Relaxed structures from a DFT study of an ordered monolayer of the phosphonic acid C18H39O3P (R-PO(OH)2 → RPO3* + H2, R = octadecyl) on bare TiN(100)

They can include metastable forms, forms that only their symmetry keeps from distorting, and reference structures, such as a clean host or a free molecule. Many lattices were held, and may come from another functional. Learned potentials proposed many of the starting structures, and made any amorphous part.

A slab (36 C, 74 H, 28 N, 6 O, 2 P and 28 Ti atoms), relaxed in rev-vdW-DF2 with the first 28 atoms held:
174
Lattice="-5.7992 7.4561 0 -5.7992 -3.3138 0 0 0 54" pbc="T T F"
Ti -6.214 -1.243 1
N -4.142 -0.829 1
Ti -2.071 -0.414 1
N 0 0 1
N -6.628 0.828 1
Ti -4.557 1.243 1
N -2.485 1.657 1
N -9.113 2.485 1
Ti -7.042 2.9 1
N -4.971 3.314 1
Ti -2.9 3.728 1
Ti -9.527 4.556 1
N -7.456 4.971 1
Ti -5.385 5.385 1
N -6.214 -1.243 3.112
Ti -4.142 -0.829 3.112
N -2.071 -0.414 3.112
Ti 0 0 3.112
Ti -6.628 0.828 3.112
N -4.557 1.243 3.112
Ti -2.485 1.657 3.112
Ti -9.113 2.485 3.112
N -7.042 2.9 3.112
Ti -4.971 3.314 3.112
N -2.9 3.728 3.112
N -9.527 4.557 3.112
Ti -7.456 4.971 3.112
N -5.385 5.385 3.112
Ti -6.187 -1.24 5.184
N -4.128 -0.825 5.239
Ti -2.056 -0.426 5.206
Ti -8.706 0.442 5.242
Ti -4.592 1.257 5.222
N -2.493 1.664 5.236
Ti -7.046 2.906 5.222
Ti -9.533 4.533 5.238
N -6.638 0.825 5.278
N -9.115 2.486 5.293
N -4.972 3.318 5.292
N -11.592 4.14 5.283
N -7.451 4.976 5.256
Ti -5.368 5.385 5.254
N -6.205 -1.244 7.166
Ti -2.512 1.657 7.215
N -7.048 2.886 7.184
N -2.062 -0.389 7.328
N -4.566 1.244 7.335
N -9.527 4.551 7.318
Ti -4.092 -0.808 7.36
N -2.932 3.708 7.37
Ti -7.464 5.055 7.379
N -5.353 5.415 7.365
Ti -5.801 -3.253 7.493
Ti -6.62 0.733 7.486
Ti -9.064 2.468 7.514
Ti -5.025 3.268 7.496
O -4.241 -0.854 9.302
O -7.416 4.885 9.322
O -6.068 -2.595 9.43
O -6.634 -0.013 9.384
O -8.345 2.54 9.433
O -5.711 3.016 9.396
P -5.661 -1.146 9.858
P -7.148 3.453 9.861
H -4.686 0.998 11.23
H -5.766 5.291 11.25
C -5.543 -0.955 11.652
H -3.511 -0.225 11.696
C -7.072 3.605 11.654
C -4.518 0.162 11.935
H -6.548 -0.697 12.028
H -4.955 3.925 12.012
H -8.035 4.049 11.963
C -5.887 4.517 12.03
H -5.243 -1.912 12.111
H -7.002 2.604 12.115
H -3.278 2.359 12.699
H -10.432 3.435 12.769
C -4.532 0.727 13.354
C -6.037 5.232 13.373
H -6.953 5.854 13.351
H -2.407 1.076 13.546
H -5.478 1.275 13.529
C -3.343 1.669 13.565
C -4.825 6.121 13.661
H -9.723 2.173 13.776
H -4.506 -0.086 14.104
H -7.862 0.715 14.129
H -6.179 4.503 14.196
H -9.352 5.2 14.221
H -5.867 -3.103 14.761
C -3.403 2.493 14.848
H -4.319 3.115 14.84
C -10.772 3.71 14.885
C -7.983 0.082 15.031
H -7.067 -0.54 15.084
C -9.544 4.588 15.125
H -8.65 3.946 15.245
H -6.709 2.497 15.539
H -2.473 -0.444 15.651
H -3.501 1.823 15.724
H -5.169 6.407 15.785
H -4.77 -1.307 16.224
H -8.977 1.604 16.201
C -3.871 -1.946 16.338
C -8.067 0.977 16.265
C -6.846 1.878 16.448
H -5.934 1.253 16.523
C -2.644 -1.061 16.555
H -7.544 5.757 16.656
H -5.571 4.3 16.955
H -1.378 1.363 17.079
H -8.199 0.35 17.168
H -9.851 4.901 17.246
H -7.852 3.418 17.587
H -3.666 0.482 17.681
C -6.945 2.788 17.671
C -2.76 -0.149 17.776
C -5.723 3.685 17.864
C -1.539 0.746 17.985
H -4.814 3.056 17.952
H -0.633 0.116 18.081
H -10.239 2.788 18.386
H -6.079 -0.139 18.506
H -7.093 2.17 18.578
H -2.922 -0.766 18.683
H -6.734 5.234 18.987
H -2.565 2.284 19.113
C -5.832 4.598 19.084
C -1.655 1.657 19.206
C -4.607 5.486 19.292
C -6.237 -0.756 19.412
H -9.503 1.536 19.39
H -5.328 -1.383 19.509
H -9.115 4.582 19.836
H -4.986 1.684 19.946
H -5.996 3.982 19.99
H -1.813 1.039 20.113
H -5.62 7.037 20.409
H -7.268 0.78 20.538
C -10.522 3.082 20.514
C -6.357 0.155 20.634
C -9.294 3.963 20.738
C -5.142 1.057 20.846
H -8.396 3.321 20.841
H -4.232 0.432 20.936
H -2.207 -1.086 21.291
H -3.88 3.482 21.412
H -4.901 5.778 21.415
H -6.516 -0.463 21.539
H -4.513 -1.946 21.854
H -6.17 2.587 21.984
C -9.415 4.87 21.962
C -5.264 1.956 22.077
C -8.189 5.752 22.192
C -4.046 2.849 22.305
H -7.291 5.113 22.304
H -3.141 2.219 22.399
H -1.105 0.727 22.741
H -8.531 1.939 22.901
H -9.593 4.25 22.861
H -5.429 1.326 22.973
H -3.423 -0.164 23.299
C -2.52 -0.793 23.413
H -5.064 4.384 23.44
C -4.168 3.741 23.542
C -1.295 0.096 23.626
C -8.731 1.294 23.773
H -6.188 6.946 23.794
H -7.835 0.669 23.928
H -2.693 -1.413 24.312
H -4.351 3.106 24.43
H -1.419 0.763 24.494
H -8.844 1.945 24.654

A slab (36 C, 74 H, 28 N, 6 O, 2 P and 28 Ti atoms), relaxed in rev-vdW-DF2 with the first 28 atoms held:
174
Lattice="-5.7992 7.4561 0 -5.7992 -3.3138 0 0 0 54" pbc="T T F"
Ti -6.214 -1.243 1
N -4.142 -0.829 1
Ti -2.071 -0.414 1
N 0 0 1
N -6.628 0.828 1
Ti -4.557 1.243 1
N -2.485 1.657 1
N -9.113 2.485 1
Ti -7.042 2.9 1
N -4.971 3.314 1
Ti -2.9 3.728 1
Ti -9.527 4.556 1
N -7.456 4.971 1
Ti -5.385 5.385 1
N -6.214 -1.243 3.112
Ti -4.142 -0.829 3.112
N -2.071 -0.414 3.112
Ti 0 0 3.112
Ti -6.628 0.828 3.112
N -4.557 1.243 3.112
Ti -2.485 1.657 3.112
Ti -9.113 2.485 3.112
N -7.042 2.9 3.112
Ti -4.971 3.314 3.112
N -2.9 3.728 3.112
N -9.527 4.557 3.112
Ti -7.456 4.971 3.112
N -5.385 5.385 3.112
Ti -6.247 -1.24 5.212
N -4.145 -0.827 5.233
Ti -2.045 -0.414 5.186
Ti -4.552 1.277 5.235
Ti -7.039 2.897 5.219
N -11.58 4.141 5.238
Ti -9.504 4.531 5.21
Ti -5.384 5.364 5.244
N -6.631 0.82 5.265
N -2.496 1.659 5.285
N -9.112 2.478 5.288
N -4.972 3.317 5.292
Ti -2.914 3.731 5.256
N -7.451 4.973 5.28
Ti -4.151 -0.827 7.207
N -2.061 -0.412 7.172
N -7.044 2.906 7.178
N -6.212 -1.244 7.328
N -4.564 1.231 7.347
Ti -11.529 4.162 7.346
N -9.509 4.577 7.326
N -5.367 5.386 7.338
Ti -6.606 0.738 7.402
N -2.934 3.698 7.371
Ti -2.515 1.601 7.488
Ti -9.054 2.512 7.484
Ti -5.043 3.331 7.502
Ti -7.509 5.073 7.534
O -0.076 -0.01 9.294
O -6.659 0.928 9.378
O -2.439 0.913 9.425
O -8.403 2.765 9.358
O -5.784 3.3 9.415
O -7.776 5.775 9.419
P -1.497 -0.254 9.868
P -6.966 2.372 9.862
H -5.207 -2.587 11.304
C -7.139 2.429 11.65
C -1.296 -0.291 11.666
H -4.166 2.57 11.678
H -8.106 1.926 11.837
H -7.281 3.494 11.907
H -6.929 6.098 11.896
H -2.244 -0.002 12.148
H -5.812 0.78 12.112
C -5.889 -2.768 12.151
H -6.23 -1.777 12.493
C -6.035 1.794 12.495
C -4.735 2.591 12.626
H -8.99 4.795 12.628
H -4.971 3.656 12.824
H -10.65 2.962 12.92
H -7.777 -0.526 13.132
C -10.886 3.993 13.253
H -6.45 1.652 13.51
H -3.676 0.964 13.575
C -9.576 4.715 13.564
C -3.898 2.031 13.776
H -3.986 -1.7 13.879
H -6.794 4.701 13.985
C -2.592 2.766 14.051
H -5.691 7.202 14.175
H -8.605 0.511 14.299
H -8.563 2.968 14.342
H -5.648 -0.492 14.602
C -8.742 4.021 14.64
H -4.51 2.035 14.699
H -1.619 1.057 14.944
C -7.401 4.7 14.91
C -1.806 2.12 15.194
H -7.572 5.767 15.158
H -4.647 4.675 15.366
C -6.277 -0.514 15.511
H -9.323 3.97 15.581
H -6.457 0.547 15.776
H -6.446 2.972 15.793
H -3.542 -0.541 16.016
C -6.604 4.042 16.035
H -2.437 2.105 16.105
C -5.253 4.705 16.292
H -5.348 -2.258 16.389
H -5.408 5.78 16.514
C -5.508 -1.191 16.643
H -8.309 1.37 16.771
C -4.16 -0.535 16.934
H -7.203 4.054 16.966
H -4.317 0.534 17.181
H -4.317 2.987 17.215
H -1.421 -0.592 17.421
C -4.471 4.062 17.435
H -6.125 -1.191 17.562
C -8.919 1.41 17.693
H -9.046 5.178 17.832
H -9.071 2.487 17.906
C -3.391 -1.206 18.07
H -6.177 1.384 18.182
C -2.035 -0.561 18.342
H -5.079 4.094 18.361
H -7.994 -0.305 18.633
H -2.179 0.515 18.569
C -8.143 0.773 18.845
H -10.895 3.527 18.838
H -4.002 -1.183 18.993
C -6.789 1.429 19.103
H -6.936 2.507 19.311
H -6.926 5.162 19.265
C -7.069 6.238 19.488
H -4.053 1.415 19.611
H -8.754 0.815 19.768
C -5.713 6.885 19.756
H -5.858 -2.806 19.968
H -5.87 -0.287 20.043
C -6.021 0.79 20.258
H -8.772 3.506 20.256
H -7.683 6.275 20.408
C -4.668 1.444 20.531
H -4.807 5.166 20.709
H -4.818 2.518 20.758
C -4.949 6.245 20.914
H -1.936 1.461 21.073
H -6.639 0.827 21.175
C -9.392 3.582 21.17
H -9.534 4.667 21.346
H -3.728 -0.279 21.437
H -6.675 3.542 21.64
C -3.902 0.788 21.678
H -5.562 6.299 21.834
C -2.566 1.462 21.983
H -8.504 1.889 22.185
H -2.742 2.528 22.229
C -8.633 2.978 22.35
H -5.615 -1.853 22.515
H -4.529 0.793 22.589
C -7.266 3.624 22.571
H -7.404 4.707 22.745
H -1.644 -0.27 22.885
C -1.801 0.798 23.129
H -9.244 3.077 23.269
C -6.256 -1.848 23.412
H -6.334 1.931 23.58
H -6.393 -0.795 23.712
C -6.484 3.013 23.732
H -5.49 3.476 23.842
H -2.428 0.812 24.04
H -5.706 -2.357 24.22
H -7.024 3.141 24.685
